Relaxed surfaces of Ba2WRe2O12 (C2/c)

Miller indices refer to the conventional cell with roughly a = 8.2 Å, b = 12.7 Å, c = 12.7 Å, beta = 108.5°. A slab's termination, or an adsorbate's site, needn't be the most stable one. Unless it was free, the lattice is the bulk crystal's, which may come from another functional.

A (110) slab (8 Ba, 48 O, 8 Re and 4 W atoms), relaxed in r2SCAN with the first 34 atoms held:
68
Lattice="7.4631 0 0 -2.4078 12.5013 0 0 0 30.8951" pbc="T T F"
O 5.317 5.72 12.302
Ba 4.823 3.011 12.515
O 0.027 3.445 12.737
W 1.088 4.888 12.942
O 2.233 10.726 12.905
O 3.188 7.443 13.019
O 2.71 4.335 13.365
Re 4.771 6.863 13.47
O 5.873 8.189 13.551
O 3.316 0.985 13.699
O 0.466 6.007 14.211
Ba 1.012 8.76 14.164
O 0.388 0.937 14.47
O 4.761 6.082 15.008
O -0.094 11.16 14.964
Re 3.249 0.087 15.194
O 5.568 2.39 15.161
Re -0.327 1.913 15.701
O 2.409 12.111 15.735
O 0.608 3.342 15.931
O 3.216 8.42 15.887
O 2.534 1.064 16.425
Ba -0.499 5.742 16.731
O 0.048 8.494 16.684
O 7.069 1.015 17.196
O 2.104 6.312 17.344
Re 3.206 7.639 17.426
O 5.267 10.166 17.53
O 4.789 7.058 17.877
O 5.744 3.776 17.99
W -0.574 9.613 17.953
O 0.487 11.056 18.158
Ba 3.154 11.49 18.38
O 2.66 8.782 18.593
O 3.16 2.885 7.791
O 2.989 5.414 9.024
O -1.001 10.04 9.148
Re 3.384 3.735 9.247
O 5.023 3.6 9.783
Ba 2.476 7.781 10.245
O 2.894 10.441 10.162
O 2.433 3.021 10.534
O 5.045 8.208 10.69
Re -1.255 9.5 10.74
O 0.739 12.212 10.948
O 0.266 8.882 11.357
W 2.354 11.617 11.379
O 1.192 5.829 11.454
O 5.85 0.558 11.564
O -1.835 10.793 11.727
Ba 1.01 0.972 11.81
Ba 1.912 1.028 19.085
O 2.348 3.708 19.168
O 4.535 1.442 19.331
O -0.678 8.672 19.441
W 5.623 2.885 19.516
O 0.248 5.619 19.538
O -0.225 2.289 19.947
Re 1.769 5.001 20.155
O 2.932 6.293 20.205
O -1.919 11.481 20.361
O 5.083 4.06 20.733
Ba 5.501 6.72 20.65
O 2.954 10.901 21.113
Re 4.593 10.766 21.648
O 1.515 4.462 21.747
O 4.988 9.087 21.871
O 4.817 11.616 23.104

A (11-1) slab (8 Ba, 48 O, 8 Re and 4 W atoms), relaxed in r2SCAN with the first 44 atoms held:
68
Lattice="7.4631 0 0 2.1336 12.3869 0 0 0 32.0102" pbc="T T F"
O 5.008 4.483 12.302
O 4.568 1.53 12.41
O 7.758 7.417 12.442
Ba 1.901 1.044 12.452
O 7.252 2.617 12.471
O 1.839 4.97 12.938
O 2.345 9.77 12.909
Ba 7.695 11.343 12.928
O 5.028 10.857 12.97
O 4.589 7.903 13.078
W 3.967 9.525 13.561
Re 7.747 7.571 14.161
O 7.201 9.16 14.544
O 2.528 12.341 14.53
Ba 4.043 5.595 14.578
O 6.645 6.404 14.795
O 1.868 7.319 14.851
O 2.646 1.921 15.024
O 4.93 0.322 15.21
O 5.149 3.136 15.173
O 3.853 9.58 15.322
Re 4.214 1.803 15.736
Re 2.461 12.373 16.274
O 2.822 4.596 16.688
O 7.075 1.467 16.8
O 8.989 11.04 16.837
O 4.029 12.255 16.986
O 4.807 6.857 17.159
O 7.493 7.772 17.215
Ba 2.632 8.581 17.432
O 4.147 1.834 17.48
O 6.937 5.016 17.466
Re 6.391 6.604 17.849
W 2.708 4.65 18.449
O 2.086 6.272 18.932
O 1.647 3.319 19.041
Ba 6.443 2.833 19.083
O 4.33 4.406 19.101
O 4.836 9.206 19.073
O 6.886 11.558 19.539
O 7.436 0.259 19.6
Ba 2.64 0.745 19.558
O 6.38 6.758 19.568
O 9.13 9.692 19.709
O 5.479 10.969 7.986
Re 5.34 10.787 9.668
O 4.966 9.12 10.024
O 5.698 2.825 10.077
O 4.092 11.841 10.258
O 6.86 11.19 10.409
O 2.947 5.921 10.516
O 7.715 5.158 10.573
O 2.293 3.203 10.798
Ba 5.5 6.641 10.848
Re 1.82 4.807 11.214
W 5.626 2.862 11.801
W 8.512 11.314 20.209
Re 4.855 9.369 20.797
Ba 8.638 7.535 21.162
O 4.382 10.973 21.213
O 6.423 9.017 21.437
O 3.728 8.255 21.494
O 7.278 2.986 21.601
O 2.583 2.335 21.752
O 8.44 11.35 21.933
O 1.71 5.056 21.986
Re 1.335 3.388 22.342
O 1.196 3.207 24.024

A (010) slab (8 Ba, 48 O, 8 Re and 4 W atoms), relaxed in r2SCAN:
68
Lattice="8.2332 0 0 3.8681 11.9594 0 0 0 27.4721" pbc="T T F"
O 5.12 6.02 7.462
O 4.798 11.919 7.462
O 1.519 2.605 8.008
O 4.531 3.375 8.008
O 8.986 7.49 8.444
O 9.166 10.449 8.444
Re 1.152 1.071 8.727
Re 4.898 4.909 8.727
Ba 5.238 0.964 9.124
Ba 9.046 5.016 9.124
W 9.076 8.97 9.426
O 7.881 1.227 9.584
O 6.403 4.752 9.584
O 2.49 0.529 9.725
O 3.561 5.451 9.725
O 10.51 8.848 10.481
O 7.642 9.091 10.481
O 4.382 2.553 11.013
O 1.669 3.427 11.013
O 8.518 6.469 11.34
O 5.678 7.154 11.305
O 4.241 10.785 11.305
O 9.634 11.47 11.34
W 3.025 2.99 12.06
Ba 3.05 7.046 12.188
Ba 6.869 10.893 12.188
Re 7.1 6.944 12.261
Re 11.052 10.995 12.261
O 2.592 1.554 13.054
O 3.458 4.426 13.054
O 7.378 8.353 13.215
O 10.774 9.586 13.215
O 7.547 0.334 13.335
O 6.737 5.646 13.335
O 9.481 6.314 14.137
O 8.671 11.625 14.137
O 5.444 2.373 14.257
O 8.84 3.607 14.257
O 4.526 7.533 14.418
O 5.393 10.406 14.418
Re 5.166 0.964 15.211
Re 9.117 5.015 15.211
Ba 1.116 1.066 15.284
Ba 4.935 4.914 15.284
W 4.959 8.97 15.412
O 6.584 0.49 16.133
O 7.7 5.49 16.133
O 3.744 1.175 16.167
O 2.307 4.805 16.167
O 6.316 8.532 16.459
O 3.603 9.407 16.459
O 8.576 2.868 16.991
O 5.708 3.111 16.991
O 4.424 6.509 17.747
O 5.495 11.43 17.747
O 9.815 7.207 17.888
O 8.337 10.732 17.888
W 7.142 2.99 18.046
Ba 7.172 6.943 18.348
Ba 10.98 10.996 18.348
Re 3.086 7.05 18.745
Re 6.832 10.889 18.745
O 7.052 1.511 19.029
O 7.232 4.469 19.029
O 3.453 8.584 19.464
O 6.465 9.355 19.464
O 3.186 0.04 20.01
O 2.864 5.939 20.01

A (110) slab (8 Ba, 48 O, 8 Re and 4 W atoms), relaxed in r2SCAN with the first 24 atoms held:
68
Lattice="7.4631 0 0 -2.4078 12.5013 0 0 0 28.4326" pbc="T T F"
O 3.188 7.443 11.787
O 2.71 4.335 12.134
Re 4.771 6.863 12.238
O 5.873 8.189 12.32
O 3.316 0.985 12.468
Ba 1.012 8.76 12.933
O 0.466 6.007 12.98
O 0.388 0.937 13.238
O -0.094 11.16 13.733
O 4.761 6.082 13.777
O 5.568 2.39 13.929
Re 3.249 0.087 13.963
Re -0.327 1.913 14.47
O 2.409 12.111 14.503
O 0.608 3.342 14.7
O 3.216 8.42 14.655
O 2.534 1.064 15.194
Ba -0.499 5.742 15.5
O 0.048 8.494 15.452
O 7.069 1.015 15.965
O 2.104 6.312 16.113
Re 3.206 7.639 16.194
O 5.267 10.166 16.299
O 4.789 7.058 16.645
O 3.192 2.865 6.568
O 3.055 5.397 7.797
O -0.983 10.054 7.932
Re 3.425 3.713 8.024
O 5.061 3.551 8.563
Ba 2.505 7.76 9.007
O 2.913 10.404 9.082
O 2.455 3.018 9.307
O 5.072 8.212 9.468
Re -1.228 9.504 9.522
O 0.773 12.252 9.708
O 0.297 8.884 10.127
O 1.206 5.855 10.218
W 2.349 11.633 10.233
O 5.875 0.55 10.397
O -1.791 10.795 10.52
Ba 1.036 0.984 10.589
O 5.304 5.716 11.068
Ba 4.862 2.971 11.302
O 0.03 3.466 11.47
W 1.094 4.905 11.701
O 2.133 10.833 11.802
O 5.844 3.668 16.631
W -0.58 9.596 16.732
O 0.484 11.036 16.962
Ba 3.115 11.53 17.13
O 2.673 8.786 17.365
Ba 1.885 1.016 17.844
O 2.305 3.707 17.912
O 4.51 1.45 18.036
W 5.629 2.869 18.2
O -0.692 8.647 18.214
O 0.216 5.617 18.306
O -0.259 2.249 18.725
Re 1.742 4.998 18.911
O 2.905 6.289 18.964
O -1.942 11.484 19.126
O 5.064 4.097 19.351
Ba 5.472 6.741 19.425
O 2.917 10.951 19.87
Re 4.552 10.789 20.409
O 1.497 4.448 20.501
O 4.922 9.104 20.635
O 4.785 11.636 21.865

A (10-1) slab (12 Ba, 72 O, 12 Re and 6 W atoms), relaxed in r2SCAN with the first 58 atoms held:
102
Lattice="12.5694 0 0 0 12.4501 0 0 0 31.8465" pbc="T T F"
O 1.38 2.724 13.191
O 7.664 3.502 13.191
O 8.627 6.913 13.239
O 2.342 11.762 13.239
Re 0.042 1.634 13.255
Re 6.326 4.591 13.255
Ba 12.484 7.788 13.262
Ba 6.2 10.887 13.262
O 11.139 2.522 13.361
O 4.854 3.703 13.361
O 3.81 6.661 13.432
O 10.095 12.014 13.432
O 5.008 0.436 14.498
O 11.293 5.789 14.498
O 10.249 8.747 14.569
O 3.964 9.928 14.569
O 0.192 0.688 14.69
Ba 8.903 1.563 14.667
Ba 2.619 4.662 14.667
O 6.476 5.537 14.69
Re 8.777 7.859 14.675
O 7.439 8.949 14.739
O 1.154 9.727 14.739
Re 2.492 10.816 14.675
O 1.289 6.87 15.734
O 7.574 11.805 15.734
W 5.043 1.477 15.923
O 6.535 2.485 15.859
O 0.251 3.74 15.859
W 11.327 4.748 15.923
O 3.55 2.485 15.987
O 9.835 3.74 15.987
O 8.796 6.87 16.113
O 2.512 11.805 16.113
O 2.646 8.949 17.108
O 8.931 9.727 17.108
O 9.893 0.688 17.156
Ba 1.182 1.563 17.179
Ba 7.467 4.662 17.179
O 3.609 5.537 17.156
Re 1.309 7.859 17.172
Re 7.593 10.816 17.172
O 5.077 0.436 17.349
O 11.362 5.789 17.349
O 12.405 8.747 17.278
O 6.121 9.928 17.278
O 6.275 6.661 18.414
O 12.56 12.014 18.414
O 11.516 2.522 18.486
O 5.231 3.703 18.486
Re 10.043 1.634 18.592
Re 3.759 4.591 18.592
O 1.459 6.913 18.607
Ba 10.17 7.788 18.584
Ba 3.885 10.887 18.584
O 7.743 11.762 18.607
O 8.706 2.724 18.656
O 2.421 3.502 18.656
O 11.739 6.641 8.028
O 5.454 12.034 8.028
O 12.416 9.136 9.115
O 6.131 9.539 9.115
Re 11.549 7.653 9.378
Re 5.264 11.022 9.378
O 9.85 7.956 9.63
O 3.566 10.719 9.63
O 3.837 6.882 10.596
O 10.122 11.793 10.596
Ba 7.419 7.846 10.748
Ba 1.135 10.829 10.748
O 12.19 6.857 10.784
O 5.905 11.818 10.784
O 0.077 0.633 11.843
O 6.362 5.592 11.843
O 5.29 8.823 12.038
O 11.574 9.852 12.038
W 3.787 7.797 12.056
O 2.243 8.759 12.078
O 8.527 9.916 12.078
W 10.072 10.878 12.056
W 6.298 7.797 19.791
O 4.796 8.823 19.808
O 7.843 8.759 19.768
O 1.558 9.916 19.768
O 11.08 9.852 19.808
W 0.013 10.878 19.791
O 10.008 0.633 20.003
O 3.724 5.592 20.003
O 10.465 6.857 21.062
Ba 2.666 7.846 21.098
Ba 8.95 10.829 21.098
O 4.18 11.818 21.062
O 6.248 6.882 21.25
O 12.533 11.793 21.25
O 0.235 7.956 22.217
O 6.52 10.719 22.217
Re 11.105 7.653 22.469
Re 4.821 11.022 22.469
O 10.238 9.136 22.731
O 3.954 9.539 22.731
O 10.916 6.641 23.819
O 4.631 12.034 23.819

A (11-2) slab (8 Ba, 48 O, 8 Re and 4 W atoms), relaxed in r2SCAN:
68
Lattice="7.4631 0 0 -0.7881 15.6497 0 0 0 28.195" pbc="T T F"
O 1.251 1.422 7.785
O 5.377 11.238 8.048
O 1.153 5.652 8.717
O 6.795 2.789 9.307
Re 0.777 1.828 9.363
O 2.426 8.088 9.677
Re 5.594 10.935 9.705
W 2.295 6.326 9.867
O 6.371 9.401 9.902
O 3.876 5.482 9.992
O 2.043 2.735 10.131
O 0.488 0.361 10.263
O 6.733 12.098 10.36
Ba 6.454 5.125 10.52
O 4.046 11.004 10.5
Ba 1.472 10.114 10.938
O 1.429 5.973 11.405
Ba -0.263 14.179 12.132
O 4.612 13.536 12.212
O -0.039 3.1 12.421
Ba 2.645 3.769 12.516
O 1.973 12.596 12.462
O 2.168 8.364 12.783
O 4.712 2.119 12.853
O 7.007 7.293 12.888
O 5.196 5.091 12.982
O -0.108 10.43 13.068
Re 3.532 12.682 13.245
O 1.892 15.455 13.421
W 6.354 2.154 13.508
O 4.106 11.077 13.493
O 6.956 0.456 13.69
Re 1.075 7.359 13.681
O 1.76 5.817 14.031
O 4.401 7.471 14.164
Re 5.086 5.929 14.514
O 6.669 12.832 14.505
O 2.055 2.211 14.703
W -0.193 11.134 14.687
O 3.481 13.483 14.774
Re 2.629 0.606 14.95
O 6.269 2.858 15.127
O 0.965 8.197 15.213
O 6.617 5.995 15.307
O 1.449 11.169 15.342
O 3.993 4.924 15.413
O 4.188 0.692 15.734
Ba 3.516 9.519 15.679
O 6.201 10.188 15.774
O 0.761 15.402 15.983
Ba 5.636 14.759 16.063
O 4.732 7.315 16.79
Ba 4.69 3.175 17.257
O 2.115 2.284 17.695
Ba -0.293 8.164 17.675
O 6.892 1.19 17.835
O 5.673 12.927 17.932
O 4.118 10.553 18.064
O 2.285 7.806 18.203
O 7.253 3.888 18.293
W 3.866 6.962 18.328
Re 0.568 2.354 18.49
O 3.736 5.2 18.518
Re 5.384 11.46 18.832
O 6.829 10.499 18.888
O 5.008 7.636 19.478
O 0.784 2.05 20.147
O 4.91 11.866 20.41

A (11-1) slab (8 Ba, 48 O, 8 Re and 4 W atoms), relaxed in r2SCAN:
68
Lattice="7.4631 0 0 2.1336 12.3869 0 0 0 28.623" pbc="T T F"
O 2.859 10.044 7.328
O 1.724 5.373 8.075
O 8.016 7.967 8.079
O 4.192 7.613 8.233
O 5.603 10.165 8.416
W 4.013 9.366 8.481
Ba 8.115 10.621 8.681
Re 8.306 6.534 8.991
O 6.797 5.883 9.528
O 0.422 0.026 9.575
Ba 4.163 5.455 9.618
O 4.806 0.237 10.129
O 5.079 3.014 10.095
O 3.193 9.59 10.065
O 2.548 1.866 10.273
O 1.854 6.925 10.345
Re 4.169 1.708 10.777
Re 2.48 12.374 11.294
O 2.868 4.513 11.683
O 8.848 11.091 11.715
O 7.184 1.5 11.846
O 4.794 6.87 12.097
O 4.006 12.046 12.055
O 7.411 7.876 12.216
O 6.971 5.107 12.44
Ba 2.616 8.639 12.442
O 4.266 1.726 12.528
Re 6.362 6.665 12.848
W 2.747 4.659 13.436
O 2.102 6.288 13.874
Ba 6.461 2.856 14.077
O 1.7 3.339 14.067
O 4.381 4.47 14.078
O 4.867 9.168 14.05
Ba 2.622 0.721 14.546
O 6.836 11.494 14.545
O 7.383 0.238 14.556
O 6.349 6.797 14.573
O 9.114 9.676 14.749
W 8.469 11.306 15.187
Re 4.855 9.299 15.774
O 4.817 1.851 16.095
Ba 8.601 7.326 16.181
O 4.246 10.857 16.183
O 3.805 8.088 16.407
O 6.422 9.094 16.526
O 7.21 3.919 16.568
O 1.899 2.078 16.777
O 2.368 4.873 16.908
O 8.349 11.451 16.94
Re 1.273 3.59 17.329
Re 4.914 1.87 17.846
O 1.899 9.039 18.278
O 6.535 1.711 18.35
O 4.004 0.564 18.528
O 4.277 3.341 18.494
O 8.023 6.375 18.558
O 1.197 3.552 19.048
Ba 7.053 10.51 19.005
O 4.42 10.081 19.095
Re 2.91 9.431 19.632
Ba 3.102 5.344 19.942
W 7.204 6.598 20.142
O 5.614 5.799 20.207
O 7.025 8.351 20.39
O 3.2 7.998 20.544
O 2.029 10.591 20.548
O 8.357 5.921 21.295
